Relaxed crystal structures

Mn2Al (I4/mmm), no spin, relaxed in r2SCAN:
{"group": "I4/mmm", "cell": {"a": 2.774, "c": 8.802}, "sites": [["Mn", "4e", 0, 0, 0.3225], ["Al", "2a", 0, 0, 0]]}
